Relaxed crystal structures

LiCa4B3N6 (Im-3m), relaxed in PBE:
{"group": "Im-3m", "cell": {"a": 7.126}, "sites": [["Li", "2a", 0, 0, 0], ["Ca", "8c", 0.25, 0.25, 0.25], ["B", "6b", 0, 0.5, 0.5], ["N", "12e", 0.3118, 0, 0]]}

LiZnN (F-43m), relaxed in PBE:
{"group": "F-43m", "cell": {"a": 4.92}, "sites": [["Zn", "4a", 0, 0, 0], ["N", "4c", 0.25, 0.25, 0.25], ["Li", "4b", 0.5, 0.5, 0.5]]}

Re3N7 (P-421m), no spin, relaxed in PBE:
{"group": "P-42_1m", "cell": {"a": 8.673, "c": 4.625}, "sites": [["Re", "2a", 0, 0, 0], ["Re", "4e", 0.1453, 0.3547, 0.8706], ["N", "2c", 0.5, 0, 0.2332], ["N", "4e", 0.1456, 0.3544, 0.2356], ["N", "8f", 0.0802, 0.1521, 0.7741]]}

Li2LaReN4 (I-42m), relaxed in PBE:
{"group": "I-42m", "cell": {"a": 5.449, "c": 6.91}, "sites": [["Re", "2a", 0, 0, 0], ["La", "2b", 0, 0, 0.5], ["Li", "4d", 0, 0.5, 0.25], ["N", "8i", 0.193, 0.193, 0.1533]]}

LiMg2ReN4 (Pmn21), relaxed in PBE:
{"group": "Pmn2_1", "cell": {"a": 6.811, "b": 5.73, "c": 5.295}, "sites": [["Mg", "4b", 0.2469, 0.3255, 0.995], ["Li", "2a", 0.5, 0.8432, 0.993], ["Re", "2a", 0, 0.8261, 0.0025], ["N", "4b", 0.2212, 0.6775, 0.8917], ["N", "2a", 0, 0.1303, 0.8989], ["N", "2a", 0.5, 0.183, 0.8453]]}

Li2CaOsN4 (I-42m), relaxed in PBE:
{"group": "I-42m", "cell": {"a": 5.322, "c": 7.089}, "sites": [["Os", "2a", 0, 0, 0], ["Ca", "2b", 0, 0, 0.5], ["Li", "4d", 0, 0.5, 0.25], ["N", "8i", 0.1962, 0.1962, 0.1435]]}
